Relaxed structures: I-42m Cu2CdSiTe4(110) on P-3m1 Hf2N2S(01-11)

1 cell of Cu2CdSiTe4(110) on 2 of Hf2N2S(01-11), with [1-1-1] along [2-1-10]; the film is strained by +3.0% and −3.5% in the plane and +0.9% along its normal. The learned potential PET-MAD placed the film on the substrate, for up to three pairs of terminations. DFT then relaxed up to 6 Å on each side of the interface, with the rest of the substrate held and the rest of the film rigid, and the same atoms of each slab alone.

The interface (6 Cd, 12 Cu, 32 Hf, 32 N, 16 S, 6 Si and 24 Te atoms), relaxed in r2SCAN+rVV10:
128
Lattice="-7.1416 0 0 1.7854 -7.1024 0 0 0 64" pbc="T T F"
N -5.362 -1.57 7.554
N -1.791 -1.57 7.554
S -5.351 -4.84 8.183
S -1.781 -4.84 8.183
Hf -3.576 -2.434 8.229
Hf -0.005 -2.434 8.229
Hf -3.578 -6.877 8.572
Hf -0.007 -6.877 8.572
N -3.577 -0.604 9.305
N -0.006 -0.604 9.305
N -3.57 -3.105 10.246
N 0.001 -3.105 10.246
Hf -5.356 -3.979 10.973
Hf -1.785 -3.979 10.973
S -3.572 -6.106 11.161
S -0.002 -6.106 11.161
Hf -3.57 -1.189 11.288
Hf 0.001 -1.189 11.288
N -5.356 -2.049 11.964
N -1.785 -2.049 11.964
N -5.356 -4.471 13.068
N -1.785 -4.471 13.068
Hf -3.571 -5.321 13.803
Hf 0 -5.321 13.803
S -3.571 -0.37 13.907
S 0 -0.37 13.907
Hf -5.356 -2.522 14.011
Hf -1.785 -2.522 14.011
N -3.571 -3.372 14.745
N 0 -3.372 14.745
N -3.571 -5.818 15.852
N 0 -5.818 15.852
Hf -5.356 -6.667 16.587
Hf -1.785 -6.667 16.587
S -5.356 -1.717 16.691
S -1.785 -1.717 16.691
Hf -3.571 -3.869 16.795
Hf 0 -3.869 16.795
N -5.356 -4.718 17.529
N -1.785 -4.718 17.529
N -3.571 -0.062 18.636
N 0 -0.062 18.636
Hf -5.356 -0.911 19.37
Hf -1.785 -0.911 19.37
S -3.571 -3.063 19.475
S 0 -3.063 19.475
Hf -5.356 -5.215 19.579
Hf -1.785 -5.215 19.579
N -3.571 -6.064 20.313
N 0 -6.064 20.313
N -5.356 -1.408 21.42
N -1.785 -1.408 21.42
Hf -3.571 -2.257 22.154
Hf 0 -2.257 22.154
S -5.356 -4.41 22.259
S -1.785 -4.41 22.259
Hf -3.571 -6.562 22.363
Hf 0 -6.562 22.363
N -3.571 -0.308 23.097
N 0 -0.308 23.097
N -3.563 -2.753 24.2
N -0.009 -2.746 24.194
Hf -5.362 -3.598 24.888
Hf -1.779 -3.606 24.909
S -3.573 -5.754 25.022
S 0.005 -5.767 25.044
Hf -3.57 -0.802 25.173
Hf -0.003 -0.8 25.172
N -5.364 -1.665 25.867
N -1.781 -1.666 25.899
N -1.763 -4.155 26.939
N -5.363 -4.133 26.909
Hf -3.586 -4.959 27.631
Hf 0.021 -4.971 27.709
S -3.609 -0.014 27.834
Hf -1.822 -2.256 27.914
Hf -5.309 -2.236 27.895
S -5.327 -7.009 27.981
N -3.573 -3.147 28.631
N 0.027 -3.027 28.586
Cu -0.296 -2.982 30.443
Te -0.691 -5.519 30.693
Te -3.909 -5.911 32.13
Si 0.757 -6.371 32.484
Te -1.073 -1.878 32.468
Cd -3.493 -3.283 32.869
Cu -2.9 -6.28 34.479
Te -0.453 -5.422 34.482
Cu -0.117 -2.875 34.615
Te -4.916 -1.825 34.795
Cd 0.752 -6.418 36.79
Te -3.722 -5.401 36.789
Si -3.707 -2.843 36.788
Te -1.259 -2.171 36.788
Te -4.919 -1.853 38.791
Cu -2.811 -6.408 38.963
Cu -0.13 -2.853 38.978
Te -0.457 -5.403 39.151
Si 0.756 -6.394 41.152
Te -3.937 -5.723 41.152
Cd -3.712 -2.866 41.154
Te -1.044 -1.849 41.153
Te -0.456 -5.404 43.155
Cu -2.809 -6.405 43.342
Cu -0.133 -2.856 43.326
Te -4.92 -1.852 43.514
Cd 0.752 -6.418 45.517
Te -3.722 -5.401 45.516
Si -3.707 -2.843 45.516
Te -1.259 -2.171 45.515
Te -4.919 -1.853 47.518
Cu -2.811 -6.408 47.69
Cu -0.13 -2.853 47.706
Te -0.457 -5.403 47.878
Si 0.756 -6.394 49.879
Te -3.937 -5.723 49.879
Cd -3.712 -2.866 49.881
Te -1.044 -1.849 49.88
Te -0.456 -5.37 51.851
Cu -2.759 -6.487 52.019
Cu -0.222 -2.717 52.187
Te -4.894 -1.912 52.273
Cd 0.98 -6.926 53.68
Te -3.8 -5.402 54.105
Si -3.718 -2.807 54.374
Te -1.207 -2.416 54.538
Cu -4.935 -0.033 55.674
Te -4.85 -2.296 56.493

The strained slab of I-42m Cu2CdSiTe4(110) alone (6 Cd, 12 Cu, 6 Si and 24 Te atoms), relaxed in r2SCAN+rVV10:
48
Lattice="-7.1416 0 0 1.7854 -7.1024 0 0 0 40.32" pbc="T T F"
Te -0.387 -5.794 7.014
Cu -0.469 -3.53 7.826
Te -3.88 -5.9 8.976
Si 0.747 -6.316 9.124
Te -1.126 -1.805 9.386
Cd -3.489 -3.313 9.817
Te -0.416 -5.423 11.218
Cu -2.881 -6.23 11.312
Cu -0.097 -2.888 11.464
Te -4.928 -1.781 11.652
Cd 0.757 -6.381 13.616
Te -3.717 -5.364 13.615
Si -3.702 -2.806 13.614
Te -1.254 -2.135 13.614
Te -4.914 -1.817 15.617
Cu -2.806 -6.371 15.788
Cu -0.125 -2.817 15.804
Te -0.452 -5.367 15.976
Si 0.762 -6.358 17.978
Te -3.932 -5.686 17.977
Cd -3.706 -2.83 17.979
Te -1.039 -1.813 17.978
Te -0.45 -5.368 19.98
Cu -2.803 -6.368 20.168
Cu -0.128 -2.82 20.152
Te -4.915 -1.816 20.34
Cd 0.757 -6.381 22.343
Te -3.717 -5.364 22.342
Si -3.702 -2.806 22.341
Te -1.254 -2.135 22.341
Te -4.914 -1.817 24.344
Cu -2.806 -6.371 24.516
Cu -0.125 -2.817 24.531
Te -0.452 -5.367 24.704
Si 0.762 -6.358 26.705
Te -3.932 -5.686 26.705
Cd -3.706 -2.83 26.707
Te -1.039 -1.813 26.706
Te -0.45 -5.334 28.677
Cu -2.753 -6.451 28.844
Cu -0.216 -2.68 29.013
Te -4.889 -1.875 29.098
Cd 0.985 -6.89 30.506
Te -3.795 -5.366 30.931
Si -3.713 -2.771 31.199
Te -1.201 -2.38 31.364
Cu -3.144 -7.099 32.499
Te -4.845 -2.26 33.319
